Relaxed structures: Fm-3m NbN(100) on P42/mnm IrO2(110)

2 cells of NbN(100) on 1 of IrO2(110), with [011] along [001]; the film is strained by +1.5% and +1.4% in the plane and −0.3% along its normal. The learned potential PET-MAD placed the film on the substrate, for up to three pairs of terminations. DFT then relaxed up to 6 Å on each side of the interface, with the rest of the substrate held and the rest of the film rigid, and the same atoms of each slab alone.

The interface (8 Ir, 12 N, 12 Nb and 16 O atoms), relaxed in r2SCAN+rVV10:
48
Lattice="3.1588 0 0 0 6.3217 0 0 0 38.4" pbc="T T F"
O 3.158 0.019 6.762
Ir 1.58 0.017 7.91
O 1.579 1.975 7.875
O 1.58 4.38 7.869
Ir 0 3.179 7.995
O 3.158 0.012 9.161
O 3.158 3.142 9.912
O 1.579 1.211 11.107
Ir 1.579 3.159 11.11
O 1.58 5.105 11.098
Ir 0 6.32 11.105
O 0 3.161 12.33
O 0 0 13.073
Ir 1.579 0.002 14.285
O 1.58 1.948 14.276
Ir 0 3.163 14.277
O 1.58 4.378 14.274
O 3.158 0.003 15.47
O 3.157 3.168 16.217
Ir 1.577 3.167 17.415
O 1.578 1.211 17.56
O 1.578 5.125 17.564
Ir 3.158 0.008 17.819
O 3.154 3.166 18.653
Nb 0.005 0.015 20.2
N 1.58 1.527 20.638
Nb 0.03 3.216 20.587
N 1.582 4.808 20.6
N 3.147 3.14 22.686
N 3.144 6.314 22.736
Nb 1.564 1.478 22.838
Nb 1.545 4.769 22.815
Nb 0.145 3.346 24.775
Nb 0.17 0.217 24.948
N 1.726 1.789 25.04
N 1.719 4.904 25.044
N 0.003 0.056 27.131
Nb 1.582 1.636 27.131
N 0.003 3.217 27.131
Nb 1.582 4.797 27.131
N 1.587 1.643 29.288
N 1.587 4.804 29.288
Nb 0.007 0.061 29.455
Nb 0.007 3.222 29.455
Nb 1.587 1.64 31.376
Nb 1.587 4.801 31.376
N 0.011 0.062 31.644
N 0.011 3.222 31.644

The slab of P42/mnm IrO2(110) alone (8 Ir and 16 O atoms), relaxed in r2SCAN+rVV10:
24
Lattice="3.1588 0 0 0 6.3217 0 0 0 25.6" pbc="T T F"
O 3.158 0.019 6.858
Ir 1.58 0.017 8.006
O 1.579 1.975 7.971
O 1.58 4.38 7.966
Ir 0 3.179 8.091
O 3.158 0.012 9.257
O 3.158 3.142 10.008
O 1.579 1.211 11.203
Ir 1.579 3.159 11.207
O 1.58 5.105 11.195
Ir 0 6.32 11.201
O 0 3.161 12.426
O 0 0 13.169
O 1.579 1.949 14.394
Ir 0 3.158 14.398
O 1.579 4.367 14.393
Ir 1.579 6.319 14.38
O 0 6.315 15.583
O 3.158 3.158 16.346
Ir 0 6.318 17.491
O 1.579 1.205 17.583
Ir 1.579 3.156 17.58
O 1.579 5.108 17.585
O 3.158 3.155 18.746

The strained slab of Fm-3m NbN(100) alone (12 N and 12 Nb atoms), relaxed in r2SCAN+rVV10:
24
Lattice="3.1588 0 0 0 6.3217 0 0 0 25.6" pbc="T T F"
N 1.776 1.736 7.149
N 1.765 4.888 7.237
Nb 0.207 0.204 7.5
Nb 0.222 3.294 7.504
Nb 1.642 1.57 9.436
Nb 1.637 4.75 9.473
N 0.058 0.003 9.588
N 0.058 3.162 9.576
N 1.774 1.72 11.655
N 1.774 4.888 11.683
Nb 0.214 0.165 11.796
Nb 0.201 3.319 11.775
Nb 1.579 1.496 13.889
N 3.159 3.077 13.889
Nb 1.579 4.657 13.889
N 3.159 6.238 13.889
N 1.584 1.503 16.046
N 1.584 4.664 16.046
Nb 0.003 3.082 16.213
Nb 0.003 6.242 16.213
Nb 1.584 1.5 18.134
Nb 1.584 4.661 18.134
N 0.008 3.082 18.402
N 0.008 6.243 18.402
